Relaxed crystal structures

SCl4 (I-43m), relaxed in r2SCAN+D4:
{"group": "I-43m", "cell": {"a": 10.152}, "sites": [["S", "8c", 0.1416, 0.1416, 0.1416], ["Cl", "8c", 0.8755, 0.8755, 0.8755], ["Cl", "24g", 0.1279, 0.1279, 0.3455]]}

(SCl3)(ICl4) (Cm), relaxed in r2SCAN+D4:
{"group": "Cm", "cell": {"a": 9.047, "b": 8.452, "c": 7.191, "beta": 96.1}, "sites": [["I", "2a", 0, 0.5, 0], ["S", "2a", 0.0493, 0, 0.3419], ["Cl", "4b", 0.0053, 0.2027, -0.0056], ["Cl", "2a", 0.3648, 0, 0.2915], ["Cl", "2a", 0.653, 0, 0.7295], ["Cl", "2a", 0.8242, 0, 0.3284], ["Cl", "4b", 0.0964, 0.1856, 0.5148]]}

C3S2Cl4 (Pc), relaxed in r2SCAN+D4:
{"group": "Pn", "cell": {"a": 5.469, "b": 11.807, "c": 6.773, "beta": 110.86}, "sites": [["S", "2a", 0.9859, 0.3294, 0.0141], ["S", "2a", -0.0164, 0.1593, 0.9802], ["C", "2a", 0.8277, 0.3284, 0.1901], ["C", "2a", 0.8253, 0.133, 0.1516], ["C", "2a", 0.7557, 0.2245, 0.2493], ["Cl", "2a", 0.5925, 0.2129, 0.4202], ["Cl", "2a", 0.7692, 0.456, 0.2738], ["Cl", "2a", 0.7719, 0.995, 0.1882], ["Cl", "2a", 0.2678, 0.2631, 0.7427]]}

TeSCl8 (Fmm2), relaxed in r2SCAN+D4:
{"group": "Fmm2", "cell": {"a": 14.51, "b": 15.104, "c": 10.387}, "sites": [["S", "8d", 0.1477, 0, 0.151], ["Te", "8c", 0, 0.139, 0.8639], ["Cl", "8c", 0, 0.1247, 0.1269], ["Cl", "8d", 0.1313, 0, 0.8745], ["Cl", "8d", 0.1267, 0, 0.3443], ["Cl", "16e", 0.2378, 0.1029, 0.1345], ["Cl", "8c", 0, 0.1306, 0.6325], ["Cl", "16e", 0.122, 0.2441, 0.8721]]}

(SCl3)(BrCl4) (Cm), relaxed in r2SCAN+D4:
{"group": "Cm", "cell": {"a": 16.534, "b": 8.3, "c": 8.607, "beta": 118.21}, "sites": [["S", "2a", 0, 0, 0], ["S", "2a", 0.49, 0, 0.5058], ["Br", "2a", 0.1552, 0, 0.5931], ["Br", "2a", 0.6742, 0, 0.1779], ["Cl", "2a", 0.0291, 0, 0.7972], ["Cl", "2a", 0.3022, 0, 0.8472], ["Cl", "2a", 0.4768, 0, 0.2608], ["Cl", "2a", 0.5404, 0, 0.8974], ["Cl", "2a", 0.8077, 0, 0.4616], ["Cl", "2a", 1.0042, 0, 0.3447], ["Cl", "4b", 0.1568, 0.288, 0.6051], ["Cl", "4b", 0.1731, 0.2111, 0.1803], ["Cl", "4b", 0.4092, 0.1879, 0.489], ["Cl", "4b", 0.4116, 0.3136, 0.933]]}

C3S2Cl4 (P21/m), relaxed in r2SCAN+D4:
{"group": "P2_1/m", "cell": {"a": 5.211, "b": 8.636, "c": 9.707, "beta": 121.51}, "sites": [["S", "4f", 0.854, 0.3689, 0.1237], ["C", "4f", 0.7398, 0.3853, 0.259], ["C", "2e", 0.6982, 0.25, 0.3224], ["Cl", "2e", 0.6016, 0.25, 0.4651], ["Cl", "4f", 0.6649, 0.5607, 0.3039], ["Cl", "2e", 0.0521, 0.25, 0.913]]}

C3S2Cl4 (Cmme), relaxed in r2SCAN+D4:
{"group": "Cmme", "cell": {"a": 6.862, "b": 8.544, "c": 13.19}, "sites": [["S", "8m", 0, 0.3701, 0.1228], ["C", "8m", 0, 0.3867, 0.2516], ["C", "4g", 0, 0.25, 0.3086], ["Cl", "4g", 0, 0.25, 0.438], ["Cl", "8m", 0, 0.5643, 0.3077], ["Cl", "4g", 0, 0.25, 0.918]]}
